Relaxed structures from a DFT study of randomly placed Rh vacancies in RhSi (P213); 6.2 per 100 lattice sites, or 12% of the Rh sites

They can include metastable forms, forms that only their symmetry keeps from distorting, and reference structures, such as a clean host or a free molecule. Many lattices were held, and may come from another functional. Learned potentials proposed many of the starting structures, and made any amorphous part.

A periodic cell (84 Rh and 96 Si atoms), relaxed in PBEsol with the lattice free:
180
Lattice="-0.002 -9.2882 -9.3023 -0.0021 -9.2675 9.2817 -13.944 -0.003 0.0001" pbc="T T T"
Si -6.187 -8.632 -7.82
Si -10.908 -8.542 -7.75
Si -1.579 -8.543 -7.72
Rh -3.036 -9.914 -6.399
Rh -12.309 -9.994 -6.292
Rh -7.657 -9.982 -6.315
Si -13.211 -7.686 -6.265
Si -8.544 -7.695 -6.273
Si -3.921 -7.704 -6.215
Si -10.032 -10.008 -5.414
Si -5.358 -10.025 -5.405
Si -0.742 -10.022 -5.398
Rh -1.6 -7.652 -5.373
Rh -10.954 -7.632 -5.374
Si -5.389 -5.385 -5.377
Rh -10.892 -12.286 -5.326
Rh -6.238 -12.314 -5.302
Rh -1.758 -12.285 -5.316
Rh -6.285 -7.655 -5.314
Rh -8.577 -13.263 -3.964
Rh -13.266 -13.228 -4.008
Rh -8.648 -8.614 -3.987
Rh -13.25 -3.991 -3.952
Si -12.359 -10.903 -3.891
Si -7.686 -10.864 -3.914
Si -3.079 -10.879 -3.911
Rh -13.245 -8.582 -3.92
Rh -3.937 -8.609 -3.944
Si -12.351 -6.246 -3.896
Si -7.707 -6.249 -3.904
Si -3.03 -6.186 -3.856
Rh -3.985 -3.989 -3.892
Si -6.282 -13.302 -3.061
Si -10.881 -13.161 -3.054
Si -1.561 -13.193 -3.091
Si -6.228 -8.522 -3.062
Si -10.873 -3.918 -3.076
Rh -9.915 -15.542 -3.007
Rh -5.289 -11.026 -3.015
Rh -0.711 -10.906 -3.026
Si -10.887 -8.549 -3.025
Si -1.61 -8.549 -3.046
Rh -9.992 -6.268 -3.016
Rh -0.767 -6.249 -2.977
Si -1.69 -3.967 -3
Si -6.246 -3.893 -3.009
Rh -9.945 -10.961 -2.91
Rh -5.284 -6.327 -2.881
Rh -3.019 -14.52 -1.769
Si -8.521 -12.45 -1.663
Rh -7.554 -9.869 -1.653
Si -3.987 -16.994 -1.557
Rh -12.286 -14.493 -1.641
Si -3.91 -12.341 -1.589
Rh -12.275 -10.04 -1.61
Rh -3.02 -9.987 -1.577
Si -13.213 -7.691 -1.574
Si -8.558 -7.665 -1.552
Rh -7.638 -5.361 -1.595
Rh -12.315 -5.341 -1.616
Si -13.226 -3.077 -1.608
Si -3.937 -3.143 -1.631
Si -3.892 -7.661 -1.54
Si -8.594 -3.13 -1.54
Si -13.176 -12.323 -1.38
Rh -10.97 -16.933 -0.773
Si -10.055 -14.632 -0.776
Si -5.431 -14.611 -0.814
Si -0.821 -5.335 -0.753
Rh -6.327 -16.869 -0.707
Si -0.671 -14.589 -0.723
Rh -6.34 -12.362 -0.729
Si -10.031 -10.031 -0.698
Si -5.386 -10.032 -0.72
Si -0.717 -10.034 -0.72
Rh -1.675 -7.585 -0.654
Si -9.94 -5.339 -0.662
Rh -1.722 -3.073 -0.708
Rh -10.867 -3.049 -0.694
Rh -6.406 -2.907 -0.68
Si -0.778 -0.739 -0.712
Rh -1.754 -16.891 -0.641
Rh -1.574 -12.318 -0.649
Rh -10.934 -7.659 -0.642
Si -5.466 -5.61 -0.587
Rh -13.262 -17.852 0.648
Rh -8.608 -17.933 0.553
Si -12.372 -15.386 0.627
Rh -8.698 -13.237 0.561
Rh -4.057 -4.091 0.586
Si -3.116 -1.53 0.64
Si -7.707 -15.467 0.685
Si -3.114 -15.499 0.693
Rh -3.965 -13.239 0.678
Si -12.293 -10.961 0.696
Si -3.052 -10.879 0.742
Si -7.674 -10.84 0.709
Rh -13.262 -8.652 0.726
Rh -8.532 -8.561 0.665
Rh -4.061 -8.55 0.674
Si -7.599 -6.273 0.685
Si -12.374 -6.225 0.72
Rh -13.25 -3.938 0.684
Si -12.347 -1.607 0.719
Si -7.745 -1.583 0.686
Si -3.174 -6.29 0.814
Si -11.007 -13.048 1.43
Si -10.805 -3.973 1.525
Si -6.241 -3.903 1.5
Rh -5.299 -15.664 1.616
Rh -9.97 -15.585 1.579
Rh -0.641 -15.471 1.567
Si -6.248 -13.183 1.572
Si -1.55 -13.223 1.559
Rh -9.992 -10.887 1.596
Rh -5.338 -10.913 1.614
Si -10.947 -8.625 1.638
Si -1.582 -8.536 1.637
Si -6.242 -8.323 1.565
Rh -9.91 -6.227 1.624
Si -1.649 -3.915 1.575
Rh -9.951 -1.708 1.608
Rh -0.71 -1.658 1.617
Rh -5.292 -1.601 1.561
Rh -0.588 -10.98 1.696
Rh -0.718 -6.255 1.681
Rh -12.276 -14.518 2.886
Rh -7.562 -5.237 2.882
Rh -7.655 -14.596 2.961
Rh -3.055 -14.619 3.004
Si -8.556 -12.296 3.032
Si -3.935 -12.334 3.046
Rh -7.629 -9.948 3.001
Rh -3.044 -9.929 3.013
Si -13.124 -7.762 2.977
Si -8.512 -7.658 3.036
Si -4.028 -7.657 2.994
Rh -12.292 -5.349 2.997
Rh -3.105 -5.292 3.017
Si -13.181 -3.058 3.026
Si -8.539 -3.055 3.042
Si -13.184 -12.322 3.052
Si -3.998 -3.081 3.08
Si -10.012 -9.96 3.848
Si -10.031 -14.633 3.858
Si -0.732 -14.614 3.873
Si -0.784 -10.013 3.914
Rh -10.9 -7.689 3.934
Si -10.006 -5.354 3.897
Si -0.76 -5.374 3.924
Rh -6.251 -12.277 3.951
Rh -1.683 -12.307 3.961
Rh -10.959 -12.157 3.96
Si -5.326 -9.905 3.965
Rh -6.25 -7.6 3.951
Rh -1.784 -7.619 4.025
Si -5.321 -5.343 3.98
Rh -13.248 -8.645 5.193
Rh -8.596 -13.234 5.305
Si -3.117 -10.773 5.325
Si -12.339 -6.218 5.339
Si -3.139 -6.146 5.331
Si -12.378 -10.863 5.358
Si -7.64 -10.815 5.404
Rh -8.557 -8.606 5.367
Si -7.639 -6.177 5.415
Si -10.872 -8.568 6.212
Si -1.615 -8.534 6.206
Rh -9.877 -10.895 6.312
Rh -0.732 -10.913 6.289
Rh -5.342 -10.82 6.289
Si -6.285 -8.594 6.259
Rh -5.328 -6.31 6.289
Rh -0.632 -6.307 6.296
Rh -12.333 -10.002 7.63
Rh -3.03 -9.881 7.61
Si -8.516 -7.761 7.621
Si -13.226 -7.724 7.667
Si -10.03 -10.006 8.51
Si -5.329 -9.893 8.528

A periodic cell (84 Rh and 96 Si atoms), relaxed in PBEsol with the lattice free:
180
Lattice="4.6384 -9.2957 4.6435 13.9072 4.6326 -0.0227 -0.0239 4.6364 13.9312" pbc="T T T"
Rh 5.328 0.682 0.725
Si 10.845 3.084 0.693
Si 12.317 0.715 1.548
Rh 3.945 -1.644 1.601
Si 3.117 0.805 1.636
Si 7.676 0.752 1.599
Rh 8.586 3.04 1.603
Rh 13.212 2.962 1.606
Rh 6.339 -0.758 3.001
Rh 1.632 -0.66 2.957
Rh 15.54 -0.732 3.009
Rh 10.926 -0.613 3.009
Si 14.622 1.607 3.044
Si 5.309 1.675 2.972
Rh 10.865 3.965 2.996
Si 5.437 -3.025 3.077
Si 9.981 1.606 3.066
Si 13.175 3.919 3.845
Si 3.868 -5.39 3.949
Rh 12.089 -3.12 3.932
Rh 3.001 -3.003 3.93
Si 8.538 -0.87 3.942
Si 13.15 -0.77 3.91
Si 3.904 -0.738 3.896
Rh 2.997 1.679 3.903
Rh 7.621 1.691 3.936
Si 8.515 3.933 3.892
Rh 12.276 1.712 4.047
Si 8.734 -5.269 4.128
Rh 5.204 -8.593 5.246
Rh 14.638 -3.994 5.158
Si 6.21 -6.219 5.348
Si 10.622 -6.237 5.348
Rh 5.338 -3.916 5.294
Si 15.529 -1.687 5.27
Si 6.299 -1.647 5.311
Si 10.814 -1.594 5.314
Rh 0.649 0.621 5.325
Rh 5.309 0.685 5.275
Rh 9.901 0.701 5.326
Rh 14.576 0.717 5.311
Si 1.537 -1.624 5.399
Si 6.208 3.03 5.407
Si 10.834 3.045 5.394
Si 7.714 -3.934 5.928
Si 12.273 -3.974 6.143
Si 16.889 -3.889 6.12
Rh 3.914 -6.273 6.214
Si 3.016 -3.883 6.238
Rh 8.607 -1.741 6.217
Rh 13.201 -1.715 6.178
Si 3.034 0.72 6.236
Si 7.667 0.768 6.22
Si 12.331 5.387 6.215
Rh 3.962 -1.621 6.285
Si 12.394 0.81 6.301
Rh 3.92 3.019 6.279
Rh 8.567 2.976 6.396
Rh 10.825 -5.317 7.549
Si 5.366 -7.686 7.648
Rh 6.338 -5.308 7.563
Rh 1.522 -0.742 7.633
Rh 15.504 -0.723 7.602
Rh 6.347 -0.6 7.635
Rh 10.939 -0.631 7.617
Si 14.484 1.617 7.638
Rh 11.029 3.893 7.612
Si 9.955 -3.089 7.688
Si 14.616 -3.062 7.676
Si 5.386 -3.047 7.678
Si 0.676 1.556 7.691
Si 5.385 1.619 7.744
Si 10.149 1.642 7.713
Rh 6.272 3.904 7.708
Si 8.574 -5.39 8.433
Si 3.89 -5.354 8.53
Rh 12.256 -3.052 8.542
Rh 16.925 -3.024 8.544
Si 13.157 -0.779 8.487
Si 3.89 -0.727 8.538
Si 8.555 -0.735 8.541
Rh 2.969 -3.016 8.586
Rh 7.643 -2.989 8.621
Rh 2.965 1.58 8.598
Si 13.161 3.704 8.579
Si 8.467 3.81 8.629
Si 3.877 3.89 8.589
Rh 12.27 6.266 8.571
Rh 9.945 0.679 9.922
Rh 14.452 0.659 9.877
Si 10.923 2.966 9.938
Rh 9.907 5.293 9.906
Si 6.228 -6.215 10
Rh 9.979 -3.987 9.993
Rh 14.57 -3.956 10.01
Rh 5.327 -3.926 9.968
Si 6.24 -1.583 10.019
Si 15.471 -1.587 9.979
Si 10.902 -1.542 10.025
Rh 5.367 0.682 9.961
Si 6.273 2.97 9.983
Si 1.576 3.051 10.028
Si 15.492 3.063 10.032
Rh 14.564 5.291 10.015
Si 7.655 0.733 10.811
Si 16.924 0.744 10.843
Si 7.696 -3.913 10.885
Si 12.288 -3.907 10.906
Rh 3.882 -1.606 10.93
Rh 13.137 -1.621 10.93
Rh 17.843 -1.615 10.858
Si 2.942 0.658 10.936
Si 12.207 0.703 10.936
Rh 8.565 2.941 10.869
Rh 3.936 2.96 10.934
Si 7.635 5.41 10.875
Si 12.274 5.361 10.863
Rh 13.147 7.662 10.91
Rh 8.692 -1.633 10.989
Rh 13.246 2.957 10.953
Rh 6.239 -5.346 12.321
Si 14.603 -3.06 12.34
Rh 6.278 -0.72 12.307
Rh 15.529 -0.677 12.257
Si 9.989 1.39 12.31
Si 5.387 1.564 12.345
Si 14.64 1.586 12.328
Rh 6.295 3.897 12.336
Rh 10.897 3.905 12.263
Rh 1.646 3.966 12.296
Si 9.964 6.176 12.313
Si 14.63 6.178 12.282
Si 10.001 -3.064 12.377
Si 5.358 -3.043 12.358
Si 3.841 -0.686 13.139
Si 13.118 -0.674 13.124
Si 13.05 8.628 13.082
Si 17.795 -0.744 13.175
Rh 2.946 1.557 13.22
Rh 16.857 1.729 13.241
Si 8.574 3.845 13.18
Si 13.137 3.831 13.2
Si 3.906 3.892 13.209
Rh 7.563 6.327 13.238
Rh 12.165 6.35 13.205
Rh 7.663 -2.996 13.29
Rh 12.178 -2.878 13.273
Si 8.691 -0.694 13.253
Rh 12.13 1.535 13.294
Rh 7.72 1.575 13.282
Rh 14.543 5.25 14.512
Rh 5.277 -3.953 14.635
Si 10.845 -1.275 14.586
Rh 14.6 0.617 14.628
Rh 5.313 0.659 14.612
Si 1.542 3.063 14.626
Rh 9.887 5.283 14.611
Rh 9.956 -4.003 14.65
Si 6.205 -1.596 14.685
Si 15.504 -1.589 14.667
Si 6.25 2.991 14.682
Si 10.836 3.017 14.702
Si 15.469 3.036 14.664
Si 3.034 0.699 15.523
Si 7.729 0.662 15.487
Si 7.712 -3.886 15.555
Rh 13.28 -1.653 15.638
Si 12.246 0.604 15.571
Si 16.884 0.676 15.633
Rh 13.182 2.933 15.581
Rh 3.942 -1.695 15.692
Rh 8.737 -1.544 15.651
Rh 8.683 2.804 15.673
Si 9.954 1.089 16.839
Si 14.86 1.522 16.924
Si 10.016 -3.088 16.984
Si 5.418 -3.038 16.996
Rh 6.345 -0.622 16.95
Si 13.009 -0.713 17.806
Rh 7.669 -2.949 17.981

A periodic cell (84 Rh and 96 Si atoms), relaxed in PBEsol with the lattice free:
180
Lattice="-0.0022 -9.2941 -9.3037 0.0148 -9.2784 9.2879 -13.9211 -4.6337 -0.0168" pbc="T T T"
Rh -13.248 -13.208 -8.646
Si -3.005 -10.958 -8.606
Si -10.87 -13.167 -7.731
Rh -0.68 -10.95 -7.682
Si -1.598 -8.54 -7.711
Rh -9.985 -10.964 -7.576
Rh -5.287 -11.034 -7.541
Rh -12.202 -14.544 -6.336
Rh -7.587 -14.509 -6.256
Rh -7.597 -10.033 -6.257
Rh -2.973 -9.934 -6.305
Si -3.977 -7.662 -6.335
Si -13.182 -12.286 -6.239
Si -8.489 -12.279 -6.184
Si -4.03 -12.445 -6.066
Si -9.975 -14.697 -5.388
Si -0.723 -10.005 -5.392
Rh -6.228 -7.616 -5.4
Si -5.344 -14.492 -5.331
Rh -1.724 -12.311 -5.3
Si -10.129 -10.133 -5.279
Si -5.391 -10.101 -5.337
Rh -1.738 -7.541 -5.337
Rh -13.216 -17.856 -3.998
Si -7.691 -15.498 -3.982
Si -3.113 -15.512 -3.977
Rh -13.18 -13.193 -4.045
Rh -8.678 -13.18 -4.002
Si -12.219 -10.907 -3.99
Si -3.071 -10.845 -3.953
Rh -8.624 -8.702 -3.994
Rh -13.222 -8.572 -4.016
Si -3.143 -6.135 -3.987
Si -12.261 -15.457 -3.94
Si -7.641 -10.975 -3.943
Rh -4 -8.582 -3.948
Si -6.246 -13.191 -3.236
Si -10.788 -17.878 -3.1
Rh -5.353 -15.528 -3.104
Si -1.567 -13.188 -3.082
Si -10.866 -12.887 -3.117
Rh -5.305 -11.027 -3.086
Rh -0.683 -10.879 -3.058
Si -10.846 -8.543 -3.102
Si -6.26 -8.525 -3.054
Si -1.608 -8.528 -3.095
Si -1.613 -3.905 -3.117
Rh -9.864 -15.669 -3.037
Rh -0.693 -15.558 -3.048
Rh -0.643 -6.282 -3.018
Rh -5.316 -6.216 -2.992
Rh -3.04 -14.544 -1.783
Rh -12.293 -19.281 -1.675
Si -8.413 -17.098 -1.725
Rh -12.25 -14.586 -1.684
Rh -7.638 -14.587 -1.678
Si -8.593 -12.262 -1.685
Rh -7.653 -9.987 -1.668
Rh -12.165 -9.949 -1.708
Rh -2.966 -5.212 -1.716
Si -13.177 -16.971 -1.634
Si -3.928 -16.935 -1.596
Si -3.936 -12.353 -1.581
Si -13.147 -12.305 -1.635
Rh -3.039 -9.996 -1.639
Si -8.597 -7.775 -1.582
Si -13.172 -7.697 -1.631
Si -3.91 -7.683 -1.599
Rh -7.658 -5.344 -1.624
Si -3.823 -3.001 -1.546
Si -9.989 -19.268 -0.818
Si -5.414 -19.246 -0.805
Si -9.971 -14.659 -0.802
Si -5.359 -14.636 -0.818
Si -0.766 -5.378 -0.769
Rh -10.924 -16.928 -0.722
Rh -1.674 -16.896 -0.7
Si -0.772 -14.652 -0.749
Rh -6.263 -12.272 -0.712
Rh -1.637 -12.318 -0.698
Rh -10.847 -12.224 -0.737
Si -9.881 -9.998 -0.674
Si -5.361 -10.021 -0.747
Si -0.718 -10.024 -0.749
Rh -10.847 -7.686 -0.663
Rh -1.638 -7.658 -0.728
Si -9.979 -5.399 -0.733
Si -5.382 -5.366 -0.724
Rh -6.336 -2.898 -0.662
Rh -6.266 -16.908 -0.638
Rh -6.372 -7.669 -0.633
Rh -8.575 -17.966 0.586
Rh -13.341 -8.591 0.565
Rh -3.908 -3.957 0.637
Si -12.316 -20.168 0.699
Rh -13.229 -17.885 0.672
Rh -3.988 -17.918 0.664
Si -12.325 -15.505 0.689
Si -7.684 -15.512 0.702
Rh -3.979 -13.384 0.724
Rh -13.199 -13.203 0.655
Rh -8.598 -13.223 0.668
Si -3.06 -10.895 0.742
Si -12.334 -10.846 0.679
Si -7.639 -10.682 0.735
Rh -3.977 -8.575 0.682
Si -12.323 -6.239 0.706
Si -3.048 -6.233 0.727
Rh -8.608 -3.95 0.701
Si -7.666 -20.157 0.766
Si -7.677 -6.235 0.786
Si -3.105 -15.566 0.994
Si -10.769 -8.614 1.52
Si -10.838 -17.85 1.56
Si -6.179 -17.835 1.609
Rh -9.937 -15.559 1.597
Si -1.669 -13.263 1.631
Si -10.84 -13.151 1.579
Si -6.237 -13.162 1.551
Rh -0.706 -10.925 1.634
Si -6.325 -8.638 1.632
Si -1.592 -8.551 1.574
Rh -0.718 -6.264 1.63
Si -6.225 -3.911 1.566
Si -1.657 -3.85 1.57
Rh -0.738 -15.527 1.653
Rh -5.316 -10.938 1.651
Rh -9.803 -10.834 1.682
Rh -9.863 -6.404 1.656
Rh -5.336 -6.261 1.665
Rh -7.513 -14.614 2.942
Rh -12.276 -9.945 2.934
Rh -12.281 -19.291 2.986
Si -13.172 -16.966 3.001
Si -8.509 -16.988 3.019
Rh -12.282 -14.609 2.985
Si -13.176 -12.319 3.024
Si -8.497 -12.341 3.038
Rh -3.017 -9.946 2.997
Si -13.169 -7.688 3.014
Si -3.96 -12.694 3.086
Si -8.574 -7.954 3.063
Si -3.945 -7.705 3.073
Rh -3.032 -5.331 3.073
Rh -10.882 -16.93 3.9
Si -9.99 -14.644 3.869
Si -0.815 -14.594 3.879
Rh -1.767 -12.342 3.947
Rh -10.886 -12.248 3.934
Si -5.383 -9.996 3.857
Si -0.743 -10.023 3.908
Si -9.913 -9.917 3.941
Rh -1.614 -7.673 3.949
Si -0.741 -5.356 3.909
Si -5.244 -14.615 3.967
Rh -6.298 -12.194 3.983
Rh -6.404 -7.761 3.956
Rh -10.9 -7.658 3.992
Si -7.664 -15.514 5.349
Rh -8.57 -13.257 5.296
Rh -13.21 -13.239 5.335
Si -3.083 -10.869 5.349
Si -12.33 -10.849 5.332
Si -12.319 -15.507 5.35
Si -7.6 -10.716 5.429
Rh -4.002 -8.591 5.37
Rh -9.951 -15.557 6.231
Si -10.839 -13.172 6.214
Si -6.199 -13.209 6.184
Rh -9.813 -10.828 6.238
Si -1.597 -8.55 6.24
Rh -5.284 -11 6.331
Rh -0.693 -10.961 6.322
Si -6.39 -8.641 6.252
Rh -12.253 -14.624 7.664
Si -13.196 -12.33 7.678
Si -8.498 -12.335 7.657
Rh -2.965 -10.01 7.677
Rh -10.846 -12.27 8.54
Si -0.77 -10.066 8.606
